Relaxed structures from a DFT study of these cases:
- an O vacancy near the interface of amorphous HfO2 on amorphous InGaZnO4
- an O vacancy with added 2 F near the interface of amorphous HfO2 on amorphous InGaZnO4

They can include metastable forms and reference structures, such as a clean host or a free molecule. Learned potentials proposed many of the starting structures, and made any amorphous part.

A periodic cell (F2Ga20Hf40In20O159Zn20), relaxed in r2SCAN:
261
Lattice="11 0 0 0 11 0 0 0 26.3517" pbc="T T T"
O 7.918 1.066 0.02
O 6.101 8.416 0.085
In 1.755 9.35 0.242
O 5.227 0.082 0.446
O 4.4 5.74 0.453
Ga 0.88 4.384 0.719
O 3.465 8.291 0.684
In 9.529 2.201 0.911
O 10.387 5.632 0.857
Zn 5.284 2.031 0.993
O 0.235 8.001 1.122
O 7.664 9.809 1.523
Zn 7.022 7.532 1.595
O 7.21 5.455 1.716
In 4.871 9.584 1.828
O 0.766 10.326 1.848
In 1.895 1.072 1.925
In 9.724 9.603 1.891
O 0.801 2.888 1.985
O 1.87 5.42 1.964
Zn 7.316 0.611 2.097
O 3.693 2.155 2.155
Ga 9.03 5.539 2.223
O 6.708 2.429 2.295
In 3.687 6.602 2.281
O 8.826 7.489 2.303
Ga 0.689 6.811 2.477
O 9.267 3.688 2.622
O 9.301 0.869 2.669
Zn 2.959 3.779 2.832
O 5.416 7.772 2.778
O 3.229 10.479 2.804
Zn 6.276 4.178 2.934
O 2.009 7.869 3.143
O 4.555 4.803 3.415
O 5.879 10.874 3.387
O 10.493 5.952 3.626
Ga 1.653 9.659 3.584
Zn 4.261 0.962 3.694
In 0.121 3.86 3.808
Zn 8.268 2.442 3.894
O 10.379 9.294 3.944
O 1.253 0.643 4.103
O 2.021 4.008 4.529
In 9.174 7.59 4.536
O 7.722 5.956 4.553
In 10.243 0.35 4.666
O 3.745 6.756 4.793
In 5.857 7.162 4.752
Ga 6.877 10.36 4.819
O 6.818 3.238 4.991
O 7.343 8.637 4.951
O 10.12 2.632 5.149
O 8.215 0.623 5.258
O 3.794 1.786 5.357
O 2.186 9.477 5.405
In 3.71 4.73 5.495
Ga 7.294 4.761 5.899
Zn 5.511 2.085 6.032
Ga 3.013 7.94 5.956
In 2.089 0.644 6.105
O 5.995 0.013 6.301
O 5.657 5.551 6.279
O 9.864 7.5 6.517
O 4.771 8.351 6.639
O 0.051 10.731 6.552
Zn 0.422 8.734 6.799
Ga 10.583 2.999 6.918
Ga 7.816 0.871 7.131
O 1.809 7.249 7.112
O 0.021 4.735 7.3
O 1.092 2.056 7.436
O 8.304 4.787 7.436
Ga 4.918 10.012 7.412
O 3.324 4.428 7.511
Ga 9.711 6.033 7.577
O 6.485 2.128 7.696
Zn 5.547 6.872 7.723
O 3.257 10.757 7.7
O 9.222 2.076 7.814
Zn 1.724 5.493 7.909
O 8.57 10.494 8.085
In 10.525 0.284 8.58
O 7.178 7.135 8.699
O 0.711 9.261 8.729
In 7.735 3.326 8.99
O 5.839 10.224 8.973
Zn 1.985 2.273 9.098
Ga 4.165 4.472 9.232
O 4.506 6.328 9.24
In 7.638 9.049 9.202
Zn 5.288 1.216 9.28
O 10.28 6.54 9.312
Ga 2.479 10.115 9.291
O 3.873 2.663 9.555
O 1.377 0.464 9.767
O 3.557 8.746 9.904
O 2.273 5.34 9.974
Ga 10.966 8.189 9.989
O 6.066 4.374 10.094
O 6.86 1.794 10.284
O 3.985 0.216 10.519
O 9.878 0.989 10.48
O 9.024 3.876 10.549
Ga 3.089 7.029 10.452
O 9.366 8.96 10.529
In 6.286 6.489 10.61
Ga 9.585 5.609 10.757
O 1.389 2.634 10.976
Ga 4.873 9.64 10.975
O 1.37 7.797 11.14
O 6.52 8.715 11.068
In 8.116 0.621 11.343
Ga 1.621 4.352 11.523
O 8.178 6.431 11.539
Zn 0.502 0.665 11.557
In 3.4 1.901 11.631
Zn 6.395 3.18 11.724
O 4.462 6.755 11.815
O 10.959 5.124 11.929
O 3.439 4.046 12.045
In 8.601 8.356 12.392
In 9.656 3.202 12.478
F 5.269 1.727 12.593
O 0.232 9.968 12.587
O 4.501 9.599 12.81
O 7.799 2.223 12.885
Ga 1.038 8.339 12.936
Ga 3.844 5.512 13.002
O 8.006 10.495 13.01
F 5.923 4.48 13.212
O 2.492 0.983 13.274
O 10.664 1.578 13.263
O 2.203 6.564 13.422
O 10.459 7.427 13.404
O 1.301 3.887 13.649
Zn 5.744 8.576 13.737
Zn 10.054 10.713 13.88
O 7.422 7.862 13.956
Hf 0.255 5.657 14.129
Zn 3.3 10.38 14.052
O 9.636 4.415 14.164
Hf 1.323 2.098 14.467
Hf 7.245 1.021 14.582
O 1.934 8.813 14.621
O 4.251 5.561 14.811
O 5.58 2.327 15.224
Zn 8.36 6.968 15.287
Hf 3.07 7.213 15.329
Hf 5.714 4.312 15.403
O 4.799 8.256 15.447
O 8.754 10.889 15.371
O 0.454 0.214 15.561
O 7.411 5.213 15.632
O 8.309 2.36 15.722
O 5.933 10.854 15.707
O 1.561 5.803 15.816
O 2.761 2.549 15.912
O 10.052 6.143 15.915
O 0.036 2.7 16.028
O 3.191 10.758 15.978
Hf 9.209 4.184 16.197
Hf 9.819 1.111 16.559
Hf 4.432 1.252 16.573
Hf 1.401 9.767 16.616
O 7.61 7.883 16.872
Hf 5.964 9.165 16.982
O 2.437 7.909 17.156
O 10.787 8.366 17.154
O 5.411 4.399 17.366
Hf 1.68 3.321 17.523
Hf 0.57 6.501 17.461
O 10.872 4.434 17.58
O 5.827 1.555 18.035
O 8.312 4.71 17.97
O 10.035 10.665 17.968
O 5.179 7.564 18.051
Hf 6.739 6.108 18.234
Hf 8.999 8.781 18.237
O 9.312 2.158 18.281
O 3.406 2.299 18.311
O 7.376 10.044 18.323
O 4.79 10.144 18.424
O 2.031 10.375 18.351
O 2.084 5.165 18.533
O 0.915 2.031 18.808
Hf 3.513 8.564 19.046
Hf 5.184 3.268 19.168
Hf 9.825 3.955 19.308
O 10.577 6.133 19.326
O 8.072 7.219 19.268
Hf 6.259 0.308 19.695
Hf 9.825 0.709 19.694
Hf 2.537 0.869 19.74
O 1.641 7.806 19.663
O 5.811 5.314 19.77
O 9.983 8.796 20.021
O 6.814 2.533 20.176
O 4.536 1.31 20.39
Hf 1.427 5.824 20.379
O 8.181 0.095 20.641
O 8.599 4.879 20.552
O 2.975 9.962 20.604
O 0.522 0.212 20.677
O 4.249 7.652 20.68
O 9.647 2.395 20.844
O 4.133 3.865 20.809
O 0.44 4.132 20.75
Hf 9.278 6.777 20.955
Hf 0.77 9.143 21.073
O 2.261 2.049 21.426
O 6 10.012 21.419
Hf 4.689 5.752 21.632
Hf 7.558 3.581 21.738
O 0.207 7.057 21.769
Hf 0.396 2.399 21.942
O 7.887 7.889 21.862
O 2.573 5.971 22.001
Hf 4.138 2.37 22.34
O 6.538 5.239 22.319
Hf 4.189 9.252 22.274
Hf 7.91 9.839 22.34
O 10.101 9.591 22.543
O 2.104 8.724 22.601
O 4.028 0.247 22.841
O 6.181 2.453 22.862
O 8.99 5.738 22.884
O 5.111 7.431 23.097
O 4.176 4.322 23.228
O 8.716 2.997 23.299
O 0.59 0.908 23.46
Hf 1.549 7 23.477
O 0.444 3.512 23.565
Hf 7.262 6.782 23.579
O 8.536 0.199 23.914
O 7.287 8.845 24.075
O 3.278 2.151 24.303
Hf 9.679 4.507 24.411
Hf 10.389 10.481 24.368
O 3.976 9.291 24.515
O 6.134 0.359 24.553
Hf 7.313 2.055 24.595
O 0.111 6.084 24.623
O 2.972 6.359 24.707
Hf 4.139 0.271 24.874
O 5.909 5.878 24.898
O 0.631 8.683 24.88
Hf 1.216 2.089 25.038
Hf 4.012 4.381 25.198
O 8.501 6.392 25.276
Hf 4.59 7.442 25.355
O 5.584 3.088 25.721
O 8.239 3.654 25.664
Hf 7.268 10.065 25.782
O 10.806 0.826 25.93
O 10.746 3.362 25.935
Hf 10.166 7.345 25.876
O 9.305 9.307 25.871
O 2.269 3.726 26.015
O 2.395 0.422 26.108
Zn 6.835 4.868 26.281

A periodic cell (F2Ga20Hf40In20O159Zn20, charge +1, net moment 1 μB), relaxed in r2SCAN:
261
Lattice="11 0 0 0 11 0 0 0 26.3517" pbc="T T T"
O 7.89 1.028 0.081
O 6.09 8.407 0.102
In 1.744 9.333 0.222
O 5.215 0.099 0.466
O 4.389 5.735 0.452
Ga 0.883 4.374 0.725
O 3.451 8.282 0.684
In 9.54 2.197 0.904
O 10.384 5.62 0.879
Zn 5.237 2.05 0.994
O 0.225 7.986 1.119
Zn 6.991 7.492 1.59
O 7.629 9.8 1.555
O 7.197 5.427 1.705
In 4.848 9.574 1.809
O 0.769 10.312 1.844
In 1.889 1.066 1.907
In 9.724 9.588 1.853
Zn 7.272 0.619 2.025
O 0.779 2.875 1.996
O 1.857 5.402 1.987
O 3.674 2.163 2.178
Ga 9.017 5.527 2.23
O 6.685 2.424 2.316
In 3.666 6.603 2.253
O 8.794 7.481 2.277
Ga 0.672 6.802 2.476
O 9.257 0.849 2.638
O 9.244 3.675 2.645
O 5.393 7.768 2.782
O 3.231 10.473 2.824
Zn 2.936 3.781 2.86
Zn 6.254 4.192 2.945
O 1.999 7.856 3.139
O 5.889 10.908 3.341
O 4.537 4.822 3.43
O 10.465 5.958 3.628
Ga 1.646 9.646 3.567
Zn 4.25 0.96 3.699
In 0.11 3.864 3.809
Zn 8.222 2.442 3.896
O 10.342 9.292 3.914
O 1.23 0.636 4.086
O 7.694 5.985 4.529
In 9.147 7.607 4.525
In 10.209 0.356 4.61
O 2.001 4.018 4.561
O 3.708 6.776 4.843
In 5.824 7.198 4.76
Ga 6.869 10.392 4.791
O 6.78 3.275 4.994
O 7.322 8.668 4.95
O 8.187 0.674 5.228
O 10.156 2.628 5.171
O 3.744 1.775 5.358
O 2.144 9.468 5.401
In 3.709 4.755 5.497
Ga 7.284 4.801 5.886
Zn 5.445 2.143 6.045
Ga 3.008 7.971 6.006
In 2.047 0.631 6.08
O 5.946 0.08 6.239
O 5.659 5.598 6.292
O 9.894 7.502 6.494
O 0 10.706 6.487
O 4.773 8.401 6.643
Zn 0.402 8.761 6.775
Ga 10.586 3.021 6.936
Ga 7.728 0.911 7.102
O 0.041 4.747 7.34
O 1.828 7.372 7.256
O 8.322 4.835 7.406
Ga 4.884 10.083 7.381
O 3.322 4.414 7.503
O 0.987 1.917 7.565
Ga 9.73 6.068 7.594
O 6.439 2.19 7.702
Zn 5.59 6.931 7.728
O 3.183 10.74 7.694
O 9.169 2.116 7.77
Zn 1.746 5.539 7.901
O 8.496 10.51 8.014
In 10.415 0.339 8.439
O 7.205 7.17 8.733
O 0.624 9.457 8.792
O 5.837 10.328 8.891
In 7.777 3.408 8.963
Zn 2.014 2.193 9.142
Ga 4.204 4.481 9.203
O 4.514 6.357 9.209
In 7.574 9.117 9.229
Ga 2.39 10.015 9.232
O 10.24 6.63 9.331
Zn 5.446 1.265 9.363
O 3.913 2.66 9.569
O 2.265 5.434 9.879
O 3.619 8.851 9.934
Ga 10.912 8.284 10.043
O 6.088 4.415 10.076
O 2.029 0.453 10.235
O 7.088 1.864 10.249
O 10.074 0.873 10.393
Ga 3.109 7.097 10.392
O 9.073 3.93 10.543
In 6.276 6.529 10.627
O 9.287 8.985 10.562
Ga 9.579 5.674 10.784
O 1.284 2.723 10.89
O 4.766 0.446 10.997
O 1.385 7.879 11.092
O 6.48 8.698 11.066
Ga 4.877 9.653 11.136
Ga 1.566 4.441 11.334
In 8.303 0.676 11.357
Zn 0.619 0.597 11.591
In 3.386 1.913 11.613
Zn 6.515 3.215 11.7
O 8.161 6.405 11.685
O 4.415 6.774 11.779
O 10.983 5.21 11.913
O 3.264 4.131 12.052
In 9.792 3.247 12.481
In 8.632 8.471 12.503
O 0.176 9.92 12.583
F 5.124 2.361 12.73
O 7.877 2.223 12.873
O 4.356 9.456 12.916
Ga 3.694 5.6 12.975
Ga 1.042 8.329 12.955
O 7.991 10.516 12.99
O 10.69 1.548 13.199
F 6.254 4.687 13.228
O 2.501 0.992 13.264
O 2.129 6.649 13.444
O 10.438 7.435 13.375
O 1.08 3.875 13.719
Zn 7.891 5.922 13.832
Zn 5.694 8.492 13.793
O 7.354 7.737 13.917
Zn 10.138 10.728 13.944
O 9.394 4.625 14.021
Zn 3.242 10.392 14.149
Hf 0.261 5.691 14.169
Hf 1.344 2.086 14.502
Hf 7.295 1.042 14.607
O 4.257 5.629 14.723
O 1.865 8.84 14.7
O 5.617 2.325 15.254
Hf 5.617 4.306 15.417
Hf 3.053 7.28 15.384
O 8.799 10.901 15.369
O 0.517 0.28 15.513
O 4.792 8.291 15.518
O 8.353 2.383 15.709
O 7.334 5.192 15.664
O 5.976 10.858 15.721
O 1.67 5.77 15.838
O 2.797 2.598 15.888
O 10.199 5.995 15.935
O 0.006 2.755 16.001
O 3.172 10.795 16.052
Hf 9.174 4.257 16.215
Hf 9.858 1.143 16.56
Hf 4.466 1.243 16.592
Hf 1.272 9.784 16.726
O 7.551 7.853 16.936
Hf 6.018 9.161 17.008
O 10.797 8.267 17.124
O 2.419 7.933 17.2
O 5.356 4.427 17.353
Hf 1.716 3.323 17.53
Hf 0.58 6.42 17.451
O 10.868 4.35 17.694
O 10.317 10.596 17.81
O 8.292 4.615 17.982
O 5.862 1.568 18.056
O 5.168 7.567 18.071
Hf 9.014 8.707 18.144
Hf 6.77 6.142 18.152
O 9.268 1.949 18.333
O 3.445 2.301 18.306
O 7.54 10.121 18.308
O 2.101 10.318 18.408
O 4.884 10.136 18.494
O 2.096 5.148 18.56
O 0.966 1.984 18.752
Hf 3.527 8.573 19.05
Hf 5.217 3.294 19.166
Hf 9.802 3.736 19.317
O 10.591 6.204 19.338
O 8.14 7.186 19.269
Hf 6.286 0.322 19.711
Hf 9.836 0.417 19.683
Hf 2.574 0.862 19.737
O 5.835 5.338 19.731
O 1.676 7.8 19.73
O 9.994 9.11 19.939
O 6.827 2.551 20.204
O 4.564 1.313 20.41
Hf 1.382 5.788 20.373
O 8.64 4.762 20.552
O 3.001 9.96 20.644
O 8.138 0.093 20.718
O 0.589 0.209 20.702
O 0.39 4.078 20.742
O 4.263 7.655 20.703
O 9.72 2.184 20.801
O 4.156 3.872 20.801
Hf 9.263 6.65 20.955
Hf 0.81 9.137 21.07
O 2.284 2.059 21.409
O 5.998 9.979 21.453
Hf 4.674 5.763 21.589
Hf 7.516 3.591 21.776
O 0.154 7.071 21.77
Hf 0.399 2.295 21.909
O 7.939 7.849 21.871
O 2.544 5.954 21.99
Hf 4.13 2.373 22.336
O 6.51 5.253 22.3
Hf 4.202 9.249 22.28
Hf 7.915 9.804 22.34
O 2.099 8.707 22.629
O 10.087 9.607 22.558
O 4.023 0.253 22.857
O 6.165 2.448 22.911
O 8.948 5.644 22.88
O 5.107 7.419 23.122
O 4.16 4.321 23.221
O 8.709 2.934 23.282
O 0.616 0.854 23.477
Hf 1.535 6.977 23.459
O 0.414 3.444 23.552
Hf 7.247 6.759 23.581
O 8.514 0.164 23.981
O 7.282 8.807 24.089
O 3.274 2.158 24.316
Hf 9.693 4.441 24.382
Hf 10.395 10.457 24.374
O 3.972 9.289 24.538
O 6.125 0.328 24.566
Hf 7.315 2.008 24.584
O 0.09 6.051 24.609
O 2.955 6.352 24.712
Hf 4.126 0.269 24.875
O 5.9 5.85 24.902
O 0.6 8.662 24.887
Hf 1.21 2.087 25.029
Hf 4.007 4.364 25.185
O 8.484 6.365 25.277
Hf 4.576 7.423 25.338
O 5.585 3.083 25.736
O 8.256 3.592 25.663
Hf 7.259 10.032 25.764
O 10.787 0.833 25.938
O 10.757 3.365 25.942
Hf 10.152 7.302 25.875
O 9.292 9.286 25.916
O 2.271 3.714 26.028
O 2.383 0.411 26.116
Zn 6.848 4.825 26.258

A periodic cell (F2Ga20Hf40In20O159Zn20, charge +2), relaxed in r2SCAN:
261
Lattice="11 0 0 0 11 0 0 0 26.3517" pbc="T T T"
O 7.863 1.025 0.098
O 6.087 8.401 0.12
In 1.745 9.312 0.243
O 5.213 0.082 0.449
O 4.41 5.726 0.454
Ga 0.884 4.377 0.718
O 3.461 8.264 0.686
In 9.522 2.205 0.902
O 10.379 5.613 0.876
Zn 5.242 2.039 0.974
O 0.221 7.979 1.13
Zn 7.01 7.521 1.617
O 7.624 9.799 1.575
O 7.198 5.425 1.725
In 4.851 9.567 1.816
In 1.885 1.063 1.905
In 9.732 9.595 1.873
O 0.777 10.307 1.853
Zn 7.282 0.619 2.042
O 0.805 2.889 1.998
O 1.877 5.418 1.959
O 3.678 2.151 2.147
Ga 9.027 5.519 2.238
O 6.694 2.419 2.276
In 3.688 6.591 2.299
O 8.804 7.474 2.28
Ga 0.691 6.803 2.485
O 9.258 0.843 2.648
O 9.253 3.667 2.631
Zn 2.94 3.766 2.84
O 5.41 7.769 2.792
O 3.244 10.477 2.826
Zn 6.288 4.164 2.985
O 2.01 7.867 3.143
O 5.909 10.921 3.346
O 4.55 4.774 3.417
O 10.475 5.952 3.622
Ga 1.659 9.656 3.585
Zn 4.259 0.973 3.687
In 0.115 3.858 3.815
Zn 8.299 2.429 3.94
O 10.349 9.285 3.928
O 1.244 0.631 4.095
O 2.011 4.019 4.532
O 7.704 5.965 4.549
In 9.159 7.593 4.543
In 10.237 0.329 4.664
O 3.733 6.736 4.786
In 5.844 7.179 4.779
Ga 6.879 10.377 4.804
O 7.333 8.653 4.93
O 6.807 3.259 4.958
O 10.119 2.621 5.147
O 8.211 0.64 5.252
O 3.785 1.812 5.34
O 2.159 9.461 5.411
In 3.698 4.718 5.515
Ga 7.284 4.772 5.903
Ga 3.004 7.927 5.95
Zn 5.502 2.087 6.027
In 2.084 0.651 6.096
O 5.97 0.02 6.269
O 5.644 5.552 6.287
O 9.868 7.506 6.51
O 0.044 10.726 6.544
O 4.764 8.347 6.626
Zn 0.429 8.735 6.797
Ga 10.58 3.003 6.92
Ga 7.813 0.878 7.133
O 1.801 7.245 7.116
O 0.019 4.739 7.295
O 1.089 2.052 7.43
O 8.302 4.792 7.43
Ga 4.912 10.014 7.398
O 3.307 4.451 7.535
Ga 9.711 6.04 7.572
O 6.482 2.135 7.683
Zn 5.534 6.873 7.739
O 3.251 10.764 7.682
O 9.217 2.081 7.809
Zn 1.704 5.501 7.95
O 8.562 10.49 8.066
In 10.512 0.285 8.564
O 7.166 7.149 8.704
O 0.714 9.268 8.719
In 7.734 3.336 8.995
O 5.837 10.236 8.955
Zn 1.989 2.289 9.088
In 7.637 9.059 9.213
Zn 5.298 1.229 9.272
Ga 4.156 4.488 9.264
O 4.504 6.34 9.266
O 10.291 6.555 9.299
Ga 2.472 10.126 9.274
O 3.879 2.672 9.545
O 1.363 0.475 9.754
O 3.552 8.759 9.876
O 2.27 5.354 9.996
Ga 10.967 8.203 9.994
O 6.066 4.381 10.109
O 6.875 1.796 10.278
O 3.981 0.242 10.487
O 9.881 1.002 10.457
Ga 3.082 7.053 10.468
O 9.37 8.98 10.528
O 9.018 3.891 10.551
In 6.287 6.498 10.621
Ga 9.581 5.627 10.739
Ga 4.853 9.664 10.947
O 1.413 2.648 10.964
O 1.372 7.819 11.146
O 6.498 8.743 11.081
In 8.129 0.631 11.354
Zn 0.506 0.719 11.538
O 8.184 6.464 11.518
In 3.42 1.926 11.626
Ga 1.61 4.363 11.555
Zn 6.411 3.199 11.735
O 4.466 6.793 11.845
O 10.941 5.159 11.928
O 3.452 4.077 12.051
In 8.615 8.371 12.408
In 9.642 3.254 12.503
F 5.283 1.751 12.563
O 0.28 10.013 12.562
O 4.431 9.605 12.774
O 7.816 2.221 12.884
Ga 1.053 8.378 12.949
Ga 3.809 5.548 13.017
O 8.075 10.491 13.015
O 10.695 1.622 13.213
F 6.007 4.512 13.249
O 2.53 1.009 13.273
O 2.181 6.613 13.437
O 10.453 7.481 13.416
O 1.28 3.94 13.617
Zn 5.697 8.497 13.564
O 7.368 7.817 13.913
Zn 10.102 10.748 13.858
Hf 0.218 5.694 14.13
Zn 3.297 10.392 14.089
O 9.569 4.488 14.168
Hf 1.361 2.132 14.45
Hf 7.308 1.058 14.612
O 1.899 8.849 14.671
O 4.238 5.59 14.817
O 5.642 2.374 15.193
Zn 8.352 7.057 15.305
Hf 3.024 7.236 15.348
O 4.766 8.297 15.342
Hf 5.72 4.364 15.401
O 8.85 10.938 15.371
O 0.571 0.298 15.506
O 8.35 2.407 15.732
O 5.995 10.891 15.712
O 7.348 5.374 15.838
O 1.54 5.802 15.82
O 2.801 2.616 15.867
O 10.025 6.181 15.939
O 0.058 2.764 15.989
O 3.271 10.78 16.011
Hf 9.206 4.23 16.228
Hf 4.462 1.324 16.529
Hf 9.923 1.141 16.558
Hf 1.339 9.826 16.691
O 7.662 8.223 16.779
Hf 5.882 9.121 16.811
O 10.825 8.348 17.14
O 2.44 7.933 17.174
O 5.365 4.324 17.356
Hf 1.719 3.374 17.493
Hf 0.58 6.496 17.485
O 10.864 4.434 17.592
O 5.193 7.444 17.894
O 10.439 10.663 17.877
O 8.309 4.599 18.022
O 5.791 1.487 18.054
Hf 6.724 6.035 18.204
Hf 9.081 8.838 18.194
O 9.329 2.063 18.29
O 3.419 2.308 18.278
O 2.234 10.357 18.349
O 2.084 5.192 18.541
O 5.082 9.951 18.534
O 7.925 10.446 18.584
O 0.978 2.096 18.772
Hf 3.542 8.548 19.037
O 8.11 7.223 19.133
Hf 5.17 3.223 19.157
Hf 9.844 3.866 19.315
O 10.58 6.13 19.334
Hf 9.639 0.547 19.655
Hf 2.516 0.895 19.71
O 1.641 7.808 19.674
Hf 6.287 0.293 19.777
O 5.834 5.263 19.751
O 9.968 8.868 20.03
O 6.802 2.495 20.17
O 4.514 1.296 20.391
Hf 1.4 5.801 20.395
O 0.459 0.201 20.625
O 8.627 4.836 20.567
O 2.97 9.941 20.618
O 4.257 7.604 20.652
O 9.636 2.305 20.789
O 4.111 3.847 20.796
O 0.431 4.09 20.769
O 8.105 0.213 20.947
Hf 9.26 6.762 20.907
Hf 0.785 9.151 21.063
O 2.239 2.009 21.439
O 5.969 9.952 21.451
Hf 4.671 5.72 21.615
Hf 7.547 3.536 21.717
O 0.173 7.05 21.762
O 7.864 7.852 21.848
Hf 0.352 2.296 21.9
O 2.557 5.965 22.011
Hf 4.105 2.348 22.326
O 6.52 5.196 22.311
Hf 4.173 9.234 22.264
Hf 7.896 9.803 22.4
O 2.074 8.713 22.62
O 10.052 9.569 22.595
O 4.008 0.228 22.845
O 6.156 2.429 22.878
O 8.976 5.709 22.884
O 5.09 7.384 23.099
O 4.151 4.303 23.214
O 8.692 2.943 23.284
O 0.576 0.847 23.469
O 0.396 3.434 23.545
Hf 1.522 6.983 23.473
Hf 7.252 6.736 23.555
O 8.501 0.14 24.042
O 7.258 8.776 24.118
O 3.263 2.138 24.307
Hf 9.68 4.452 24.379
Hf 10.391 10.441 24.398
O 3.968 9.268 24.518
O 6.11 0.322 24.559
Hf 7.28 2.025 24.577
O 0.088 6.048 24.622
O 2.953 6.347 24.725
Hf 4.107 0.251 24.868
O 5.881 5.837 24.897
O 0.599 8.65 24.901
Hf 1.191 2.082 25.018
Hf 4 4.353 25.176
O 8.468 6.339 25.286
Hf 4.574 7.426 25.336
O 5.581 3.073 25.71
O 8.239 3.593 25.663
Hf 7.255 10.032 25.774
O 10.777 0.834 25.95
O 10.748 3.367 25.938
Hf 10.14 7.291 25.892
O 9.285 9.273 25.943
O 2.264 3.708 26.012
O 2.372 0.387 26.104
Zn 6.858 4.856 26.27
